Relaxed structures: I4/mcm Zr2Ni(110) on Fm-3m Cu(111)

1 cell of Zr2Ni(110) on 4 of Cu(111), with [1-11] along [10-1]; the film is strained by −3.6% and −4.2% in the plane and +5.3% along its normal. The learned potential PET-MAD placed the film on the substrate, for up to three pairs of terminations. DFT then relaxed up to 6 Å on each side of the interface, with the rest of the substrate held and the rest of the film rigid, and the same atoms of each slab alone.

The interface (24 Cu, 6 Ni and 12 Zr atoms), relaxed in r2SCAN+rVV10:
42
Lattice="5.0479 0 0 -2.5239 4.3716 0 0 0 38.4" pbc="T T F"
Cu 1.262 0.724 6.617
Cu 3.787 0.724 6.617
Cu 0.001 2.909 6.617
Cu 2.525 2.909 6.617
Cu 0 1.452 8.644
Cu 2.524 1.452 8.644
Cu -1.262 3.638 8.644
Cu 1.262 3.638 8.644
Cu 0.005 0.002 10.677
Cu 2.529 0.002 10.677
Cu -1.257 2.188 10.677
Cu 1.267 2.188 10.677
Cu 1.277 0.727 12.717
Cu 3.8 0.724 12.732
Cu 0.019 2.907 12.72
Cu 2.536 2.909 12.718
Cu -1.245 3.634 14.739
Cu 0.035 1.454 14.787
Cu 2.53 1.455 14.779
Cu 1.283 3.616 14.785
Cu -1.248 2.18 16.775
Cu -2.508 4.363 16.775
Cu 0.013 4.363 16.767
Cu 1.276 2.179 17.761
Zr 3.758 0.713 19.137
Zr -1.212 3.643 19.151
Zr 1.274 2.179 20.576
Ni -1.25 2.18 21.5
Ni -2.512 4.366 21.477
Zr 0.012 4.367 22.357
Zr 0.042 1.463 23.896
Zr 2.51 2.902 23.894
Zr 0.013 4.368 25.435
Ni -1.249 2.184 26.309
Ni -2.512 4.368 26.311
Zr 1.274 2.183 27.195
Zr 3.779 0.717 28.753
Zr -1.233 3.652 28.759
Zr 1.27 2.183 30.187
Ni 0.011 0 31.116
Ni -1.254 2.186 31.117
Zr 2.538 0.002 31.837

The strained slab of I4/mcm Zr2Ni(110) alone (6 Ni and 12 Zr atoms), relaxed in r2SCAN+rVV10:
18
Lattice="5.0479 0 0 -2.5239 4.3716 0 0 0 25.6" pbc="T T F"
Zr 3.712 0.669 6.491
Zr -1.17 3.684 6.491
Zr 1.271 2.177 7.748
Ni -1.252 2.177 8.783
Ni -2.514 4.362 8.769
Zr 0.01 4.362 9.598
Zr 0.035 1.456 11.147
Zr 2.511 2.896 11.146
Zr 0.012 4.362 12.68
Ni -1.25 2.178 13.555
Ni -2.513 4.362 13.557
Zr 1.273 2.178 14.44
Zr 3.778 0.711 15.999
Zr -1.233 3.646 16.005
Zr 1.27 2.177 17.432
Ni -1.254 2.18 18.362
Ni -2.513 4.366 18.362
Zr 0.013 4.368 19.083

The interface (24 Cu, 6 Ni and 12 Zr atoms), relaxed in r2SCAN+rVV10:
42
Lattice="5.0479 0 0 -2.5239 4.3716 0 0 0 38.4" pbc="T T F"
Cu 1.262 0.724 6.935
Cu 3.787 0.724 6.935
Cu 0.001 2.909 6.935
Cu 2.525 2.909 6.935
Cu 0 1.452 8.962
Cu 2.524 1.452 8.962
Cu -1.262 3.638 8.962
Cu 1.262 3.638 8.962
Cu 0.005 0.002 10.995
Cu 2.529 0.002 10.995
Cu -1.257 2.188 10.995
Cu 1.267 2.188 10.995
Cu 1.264 0.723 13.037
Cu 3.804 0.725 13.041
Cu 2.536 2.921 13.04
Cu 0.011 2.914 13.062
Cu 2.534 1.45 15.027
Cu 0.023 1.438 15.13
Cu -1.256 3.647 15.126
Cu 1.3 3.649 15.12
Cu 2.563 0.038 17.101
Cu 3.754 2.148 17.085
Cu 1.332 2.171 17.109
Cu 0.07 0.02 17.422
Zr -0.072 2.868 19.229
Ni 3.668 0.691 19.385
Ni 2.437 2.82 19.396
Zr 1.137 0.649 20.518
Zr 3.681 2.12 22.012
Zr 1.15 3.575 22.014
Zr 1.153 0.663 23.567
Ni 3.676 0.66 24.435
Ni 2.415 2.848 24.433
Zr -0.109 2.847 25.308
Zr 2.409 1.387 26.846
Zr 2.42 4.308 26.848
Zr -0.111 2.848 28.407
Ni 3.677 0.664 29.22
Ni 2.414 2.848 29.221
Zr 1.151 0.663 30.265
Zr 3.741 2.16 31.478
Zr 1.083 3.544 31.475

The strained slab of I4/mcm Zr2Ni(110) alone (6 Ni and 12 Zr atoms), relaxed in r2SCAN+rVV10:
18
Lattice="5.0479 0 0 -2.5239 4.3716 0 0 0 25.6" pbc="T T F"
Zr -0.149 2.834 6.571
Ni 3.637 0.648 7.199
Ni 2.375 2.833 7.215
Zr 1.112 0.647 8.17
Zr 3.651 2.114 9.605
Zr 1.097 3.552 9.606
Zr 1.113 0.647 11.168
Ni 3.636 0.646 12.043
Ni 2.375 2.833 12.041
Zr -0.149 2.833 12.915
Zr 2.37 1.372 14.454
Zr 2.38 4.293 14.455
Zr -0.15 2.834 16.014
Ni 3.638 0.649 16.828
Ni 2.374 2.834 16.829
Zr 1.111 0.649 17.872
Zr 3.701 2.145 19.085
Zr 1.044 3.53 19.083
